Relaxed crystal structures

CaPtIn (Pnma), relaxed in PBE:
{"group": "Pnma", "cell": {"a": 7.331, "b": 4.419, "c": 8.501}, "sites": [["Ca", "4c", 0.0306, 0.25, 0.1778], ["Pt", "4c", 0.2672, 0.25, 0.8766], ["In", "4c", 0.1495, 0.25, 0.5652]]}

BaAu2 (Pnma), relaxed in PBE:
{"group": "Pnma", "cell": {"a": 6.52, "b": 4.998, "c": 11.114}, "sites": [["Au", "4c", 0.0791, 0.25, 0.1641], ["Ba", "4c", 0.2937, 0.25, 0.8722], ["Au", "4c", 0.2928, 0.25, 0.566]]}
